Relaxed surfaces of TiNi15H16Cu14 (P4)

Miller indices refer to the conventional cell with roughly a = 5.7 Å, c = 11.2 Å. A slab's termination, or an adsorbate's site, needn't be the most stable one. Unless it was free, the lattice is the bulk crystal's, which may come from another functional.

A (001) slab (14 Cu, 16 H, 15 Ni and 1 Ti atoms), relaxed in RPBE with the first 10 atoms held:
46
Lattice="5.8901 0 0 0 5.8901 0 0 0 24.1285" pbc="T T F"
Ni 2.945 2.945 11.124
Cu 1.778 0.59 11.167
Cu 5.3 1.778 11.167
Cu 0.59 4.112 11.167
Cu 4.112 5.3 11.167
Cu 0 0 12.905
Cu 3.53 1.201 12.936
Cu 1.201 2.36 12.936
Cu 4.689 3.53 12.936
Cu 2.36 4.689 12.936
H 0 0 7.249
H 3.558 1.162 7.268
H 1.162 2.333 7.268
H 4.728 3.558 7.268
H 2.333 4.728 7.268
Ni 1.762 0.571 7.554
Ni 5.319 1.762 7.554
Ni 2.945 2.945 7.596
Ni 0.571 4.128 7.554
Ni 4.128 5.319 7.554
Cu 0 0 9.38
Cu 3.559 1.139 9.367
Cu 1.139 2.331 9.367
H 2.945 2.945 9.388
Cu 4.751 3.559 9.367
Cu 2.331 4.751 9.367
H 0 0 14.749
Ni 1.751 0.581 14.83
Ni 5.309 1.751 14.83
Ni 2.945 2.945 14.795
Ni 0.581 4.139 14.83
Ni 4.139 5.309 14.83
H 3.541 1.163 14.96
H 1.163 2.349 14.96
H 4.727 3.541 14.96
H 2.349 4.727 14.96
Ni 3.531 1.18 16.724
Ni 1.18 2.359 16.724
Ni 4.71 3.531 16.724
Ni 2.359 4.71 16.724
Ti 0 0 16.761
H 2.945 2.945 16.803
H 1.857 0.886 17.316
H 5.004 1.857 17.316
H 0.886 4.033 17.316
H 4.033 5.004 17.316

A (001) slab with H added as an adsorbate (14 Cu, 17 H, 15 Ni and 1 Ti atoms), relaxed in RPBE with the first 26 atoms held:
47
Lattice="5.8901 0 0 0 5.8901 0 0 0 24.1285" pbc="T T F"
H 0 0 5.999
H 3.558 1.162 6.018
H 1.162 2.333 6.018
H 4.728 3.558 6.018
H 2.333 4.728 6.018
Ni 1.762 0.571 6.304
Ni 5.319 1.762 6.304
Ni 2.945 2.945 6.346
Ni 0.571 4.128 6.304
Ni 4.128 5.319 6.304
Cu 0 0 8.13
Cu 3.559 1.139 8.117
Cu 1.139 2.331 8.117
H 2.945 2.945 8.138
Cu 4.751 3.559 8.117
Cu 2.331 4.751 8.117
Cu 1.778 0.59 9.917
Cu 5.3 1.778 9.917
Ni 2.945 2.945 9.874
Cu 0.59 4.112 9.917
Cu 4.112 5.3 9.917
Cu 0 0 11.655
Cu 3.53 1.201 11.686
Cu 1.201 2.36 11.686
Cu 4.689 3.53 11.686
Cu 2.36 4.689 11.686
H 5.867 0.002 13.544
Ni 1.737 0.58 13.56
Ni 5.304 1.741 13.584
Ni 2.946 2.952 13.557
Ni 0.591 4.149 13.567
Ni 4.147 5.312 13.581
H 3.534 1.161 13.726
H 1.14 2.355 13.697
H 4.721 3.536 13.67
H 2.378 4.698 13.659
Ni 2.448 4.708 15.428
Ni 3.428 1.193 15.477
Ni 1.129 2.434 15.468
Ni 4.695 3.5 15.467
H 2.938 2.954 15.558
Ti 0.161 5.836 15.579
H 4.946 1.787 15.898
H 4.085 5.062 15.914
H 0.191 3.674 16.234
H 1.807 1.219 16.263
H 1.569 5.087 16.678

A (001) slab with H added as an adsorbate (14 Cu, 17 H, 15 Ni and 1 Ti atoms), relaxed in RPBE with the first 30 atoms held:
47
Lattice="5.8901 0 0 0 5.8901 0 0 0 24.1285" pbc="T T F"
H 1.857 0.886 5.563
H 5.004 1.857 5.563
H 0.886 4.033 5.563
H 4.033 5.004 5.563
Ti 0 0 6.117
H 2.945 2.945 6.075
Ni 3.531 1.18 6.154
Ni 1.18 2.359 6.154
Ni 4.71 3.531 6.154
Ni 2.359 4.71 6.154
H 3.541 1.163 7.919
H 1.163 2.349 7.919
H 4.727 3.541 7.919
H 2.349 4.727 7.919
Ni 1.751 0.581 8.049
Ni 5.309 1.751 8.049
Ni 0.581 4.139 8.049
Ni 4.139 5.309 8.049
H 0 0 8.13
Ni 2.945 2.945 8.083
Cu 3.53 1.201 9.942
Cu 1.201 2.36 9.942
Cu 4.689 3.53 9.942
Cu 2.36 4.689 9.942
Cu 0 0 9.974
Cu 1.778 0.59 11.712
Cu 5.3 1.778 11.712
Cu 0.59 4.112 11.712
Cu 4.112 5.3 11.712
Ni 2.945 2.945 11.755
Cu 0 0 13.497
Cu 3.555 1.147 13.514
Cu 1.147 2.335 13.514
H 2.945 2.945 13.463
Cu 4.743 3.555 13.514
Cu 2.335 4.743 13.514
Ni 1.76 0.561 15.329
Ni 5.329 1.76 15.329
Ni 0.561 4.13 15.329
Ni 4.13 5.329 15.329
Ni 2.945 2.945 15.403
H 0 0 15.647
H 3.569 1.105 15.562
H 1.105 2.321 15.563
H 4.785 3.569 15.563
H 2.321 4.785 15.563
H 2.945 2.945 16.876

A (001) slab (14 Cu, 16 H, 15 Ni and 1 Ti atoms), relaxed in RPBE with the first 26 atoms held:
46
Lattice="5.8901 0 0 0 5.8901 0 0 0 24.1285" pbc="T T F"
H 0 0 5.999
H 3.558 1.162 6.018
H 1.162 2.333 6.018
H 4.728 3.558 6.018
H 2.333 4.728 6.018
Ni 1.762 0.571 6.304
Ni 5.319 1.762 6.304
Ni 2.945 2.945 6.346
Ni 0.571 4.128 6.304
Ni 4.128 5.319 6.304
Cu 0 0 8.13
Cu 3.559 1.139 8.117
Cu 1.139 2.331 8.117
H 2.945 2.945 8.138
Cu 4.751 3.559 8.117
Cu 2.331 4.751 8.117
Cu 1.778 0.59 9.917
Cu 5.3 1.778 9.917
Ni 2.945 2.945 9.874
Cu 0.59 4.112 9.917
Cu 4.112 5.3 9.917
Cu 0 0 11.655
Cu 3.53 1.201 11.686
Cu 1.201 2.36 11.686
Cu 4.689 3.53 11.686
Cu 2.36 4.689 11.686
H 5.886 0.003 13.496
Ni 2.937 2.936 13.548
Ni 1.75 0.584 13.573
Ni 5.309 1.754 13.587
Ni 0.584 4.143 13.571
Ni 4.141 5.313 13.578
H 3.545 1.17 13.723
H 1.163 2.352 13.723
H 4.721 3.547 13.694
H 2.353 4.723 13.69
Ni 4.694 3.553 15.448
Ni 3.535 1.175 15.481
Ni 1.147 2.373 15.502
H 2.956 2.939 15.534
Ni 2.37 4.706 15.455
Ti 0.053 5.872 15.504
H 5.146 1.908 15.967
H 4.032 5.079 16.014
H 1.864 0.952 16.11
H 0.971 4.061 16.14
